Relaxed surfaces of V5O12 (P-1)

Miller indices refer to the conventional cell with roughly a = 8.9 Å, b = 8.9 Å, c = 8.9 Å, alpha = 60.9°, beta = 60.9°, gamma = 60.5°. A slab's termination, or an adsorbate's site, needn't be the most stable one. Unless it was free, the lattice is the bulk crystal's, which may come from another functional.

A (101) slab (48 O and 20 V atoms, net moment 4 μB), relaxed in r2SCAN with the first 50 atoms held:
68
Lattice="8.909 0 0 0.0002 9.0423 0 0 0 27.3066" pbc="T T F"
O 1.579 4.244 6.203
O 7.165 8.779 6.243
O 1.456 1.642 7.208
O 7.316 6.225 7.293
V 1.058 3.43 7.447
V 7.794 7.951 7.428
O 0.714 8.182 7.396
O 8.202 3.742 7.622
V 1.992 0.15 7.954
V 6.726 4.658 7.98
O 5.599 3.273 8.127
O 3.235 7.898 8.073
O 4.967 5.763 8.189
O 3.576 1.35 8.499
O 1.807 4.074 8.84
O 7.367 8.71 8.904
V 4.191 6.838 9.146
V 4.622 2.327 9.314
O 1.453 0.287 9.62
O 6.965 4.991 9.691
O 5.268 7.757 10.015
O 5.631 1.349 10.253
O 3.809 3.405 10.325
O 3.143 5.935 10.3
V 2.25 4.502 10.686
V 6.721 8.933 10.703
O 0.648 5.21 10.83
O 1.342 2.652 10.928
V 0.946 1.058 11.003
V 7.832 5.615 10.975
O 7.683 7.289 11.021
O 8.1 0.898 11.16
O 1.717 0.27 12.387
O 2.593 4.434 12.42
O 7.255 4.934 12.43
O 5.964 8.812 12.377
O 5.119 3.806 13.647
V 3.364 3.646 13.803
O 5.537 6.457 13.785
V 5.387 8.131 13.832
O 2.968 2.052 13.879
O 3.663 8.536 13.976
V 2.06 0.202 14.121
V 6.498 4.813 14.104
O 0.501 1.299 14.482
O 1.167 7.811 14.507
O 7.588 3.355 14.554
O 7.951 5.99 14.791
O 6.254 8.755 15.115
O 2.857 4.417 15.187
V 8.562 2.321 15.542
V 0.154 6.854 15.683
O 5.846 5.02 15.899
O 2.5 0.612 15.964
O 0.712 3.285 16.346
O 8.276 7.928 16.626
O 7.613 1.379 16.735
O 1.076 5.782 16.769
V 6.484 9.032 16.842
V 2.331 4.505 16.864
O 5.009 0.902 17.208
V 3.247 1.225 17.37
O 3.605 5.515 17.437
V 5.431 5.745 17.391
O 5.916 7.47 17.528
O 2.865 3.013 17.602
O 2.704 0.404 18.601
O 6.081 4.906 18.558

A (101) slab with H2O added as an adsorbate (2 H, 49 O and 20 V atoms, net moment 4 μB), relaxed in r2SCAN with the first 50 atoms held:
71
Lattice="8.909 0 0 0.0002 9.0423 0 0 0 27.3066" pbc="T T F"
O 1.579 4.244 6.203
O 7.165 8.779 6.243
O 1.456 1.642 7.208
O 7.316 6.225 7.293
V 1.058 3.43 7.447
V 7.794 7.951 7.428
O 0.714 8.182 7.396
O 8.202 3.742 7.622
V 1.992 0.15 7.954
V 6.726 4.658 7.98
O 5.599 3.273 8.127
O 3.235 7.898 8.073
O 4.967 5.763 8.189
O 3.576 1.35 8.499
O 1.807 4.074 8.84
O 7.367 8.71 8.904
V 4.191 6.838 9.146
V 4.622 2.327 9.314
O 1.453 0.287 9.62
O 6.965 4.991 9.691
O 5.268 7.757 10.015
O 5.631 1.349 10.253
O 3.809 3.405 10.325
O 3.143 5.935 10.3
V 2.25 4.502 10.686
V 6.721 8.933 10.703
O 0.648 5.21 10.83
O 1.342 2.652 10.928
V 0.946 1.058 11.003
V 7.832 5.615 10.975
O 7.683 7.289 11.021
O 8.1 0.898 11.16
O 1.717 0.27 12.387
O 2.593 4.434 12.42
O 7.255 4.934 12.43
O 5.964 8.812 12.377
O 5.119 3.806 13.647
V 3.364 3.646 13.803
O 5.537 6.457 13.785
V 5.387 8.131 13.832
O 2.968 2.052 13.879
O 3.663 8.536 13.976
V 2.06 0.202 14.121
V 6.498 4.813 14.104
O 0.501 1.299 14.482
O 1.167 7.811 14.507
O 7.588 3.355 14.554
O 7.951 5.99 14.791
O 6.254 8.755 15.115
O 2.857 4.417 15.187
V 8.561 2.326 15.528
V 0.152 6.856 15.682
O 5.831 4.955 15.885
O 2.473 0.606 15.957
O 0.708 3.283 16.37
O 8.274 7.918 16.649
O 7.584 1.396 16.669
O 1.075 5.785 16.757
V 2.305 4.467 16.854
V 6.495 9.01 16.917
O 4.967 0.85 17.225
V 3.228 1.191 17.373
V 5.397 5.682 17.371
O 5.843 7.394 17.433
O 3.58 5.47 17.464
O 2.871 2.979 17.591
O 2.632 0.391 18.605
O 6.098 4.906 18.563
O 7.168 0.124 18.952
H 8.041 0.536 18.967
H 7.27 8.281 19.322

A (101) slab with NH3 added as an adsorbate (3 H, 1 N, 48 O and 20 V atoms, net moment 4 μB), relaxed in r2SCAN with the first 50 atoms held:
72
Lattice="8.909 0 0 0.0002 9.0423 0 0 0 27.3066" pbc="T T F"
O 1.579 4.244 6.203
O 7.165 8.779 6.243
O 1.456 1.642 7.208
O 7.316 6.225 7.293
V 1.058 3.43 7.447
V 7.794 7.951 7.428
O 0.714 8.182 7.396
O 8.202 3.742 7.622
V 1.992 0.15 7.954
V 6.726 4.658 7.98
O 5.599 3.273 8.127
O 3.235 7.898 8.073
O 4.967 5.763 8.189
O 3.576 1.35 8.499
O 1.807 4.074 8.84
O 7.367 8.71 8.904
V 4.191 6.838 9.146
V 4.622 2.327 9.314
O 1.453 0.287 9.62
O 6.965 4.991 9.691
O 5.268 7.757 10.015
O 5.631 1.349 10.253
O 3.809 3.405 10.325
O 3.143 5.935 10.3
V 2.25 4.502 10.686
V 6.721 8.933 10.703
O 0.648 5.21 10.83
O 1.342 2.652 10.928
V 0.946 1.058 11.003
V 7.832 5.615 10.975
O 7.683 7.289 11.021
O 8.1 0.898 11.16
O 1.717 0.27 12.387
O 2.593 4.434 12.42
O 7.255 4.934 12.43
O 5.964 8.812 12.377
O 5.119 3.806 13.647
V 3.364 3.646 13.803
O 5.537 6.457 13.785
V 5.387 8.131 13.832
O 2.968 2.052 13.879
O 3.663 8.536 13.976
V 2.06 0.202 14.121
V 6.498 4.813 14.104
O 0.501 1.299 14.482
O 1.167 7.811 14.507
O 7.588 3.355 14.554
O 7.951 5.99 14.791
O 6.254 8.755 15.115
O 2.857 4.417 15.187
V 8.568 2.33 15.539
V 0.16 6.867 15.658
O 5.853 5.012 15.924
O 2.501 0.544 15.978
O 0.716 3.261 16.391
O 1.174 5.837 16.621
O 7.605 1.38 16.729
O 8.293 7.926 16.666
V 6.56 8.978 16.839
V 2.374 4.484 16.973
O 5.034 0.765 17.287
V 3.301 1.145 17.352
O 3.079 2.949 17.426
V 5.49 5.696 17.43
O 3.634 5.479 17.542
O 5.962 7.392 17.552
H 0.322 4.21 18.616
O 6.209 4.855 18.574
O 2.658 0.498 18.655
N 1.29 4.433 18.831
H 1.313 5.342 19.279
H 1.651 3.731 19.468

A (101) slab with NH3 added as an adsorbate (3 H, 1 N, 48 O and 20 V atoms, net moment 4 μB), relaxed in r2SCAN with the first 50 atoms held:
72
Lattice="8.909 0 0 0.0002 9.0423 0 0 0 27.3066" pbc="T T F"
O 1.579 4.244 6.203
O 7.165 8.779 6.243
O 1.456 1.642 7.208
O 7.316 6.225 7.293
V 1.058 3.43 7.447
V 7.794 7.951 7.428
O 0.714 8.182 7.396
O 8.202 3.742 7.622
V 1.992 0.15 7.954
V 6.726 4.658 7.98
O 5.599 3.273 8.127
O 3.235 7.898 8.073
O 4.967 5.763 8.189
O 3.576 1.35 8.499
O 1.807 4.074 8.84
O 7.367 8.71 8.904
V 4.191 6.838 9.146
V 4.622 2.327 9.314
O 1.453 0.287 9.62
O 6.965 4.991 9.691
O 5.268 7.757 10.015
O 5.631 1.349 10.253
O 3.809 3.405 10.325
O 3.143 5.935 10.3
V 2.25 4.502 10.686
V 6.721 8.933 10.703
O 0.648 5.21 10.83
O 1.342 2.652 10.928
V 0.946 1.058 11.003
V 7.832 5.615 10.975
O 7.683 7.289 11.021
O 8.1 0.898 11.16
O 1.717 0.27 12.387
O 2.593 4.434 12.42
O 7.255 4.934 12.43
O 5.964 8.812 12.377
O 5.119 3.806 13.647
V 3.364 3.646 13.803
O 5.537 6.457 13.785
V 5.387 8.131 13.832
O 2.968 2.052 13.879
O 3.663 8.536 13.976
V 2.06 0.202 14.121
V 6.498 4.813 14.104
O 0.501 1.299 14.482
O 1.167 7.811 14.507
O 7.588 3.355 14.554
O 7.951 5.99 14.791
O 6.254 8.755 15.115
O 2.857 4.417 15.187
V 8.561 2.326 15.528
V 0.147 6.861 15.685
O 5.827 4.951 15.887
O 2.471 0.605 15.958
O 0.708 3.286 16.38
O 7.573 1.404 16.644
O 8.271 7.915 16.666
V 2.295 4.459 16.85
O 1.072 5.786 16.752
V 6.507 8.996 16.96
O 4.962 0.858 17.271
V 3.229 1.186 17.378
V 5.381 5.669 17.371
O 5.83 7.38 17.44
O 3.568 5.472 17.46
O 2.876 2.98 17.592
O 2.631 0.394 18.62
O 6.061 4.874 18.567
N 7.129 0.247 18.999
H 8.112 0.008 19.09
H 7.017 1.226 19.242
H 6.594 8.725 19.649
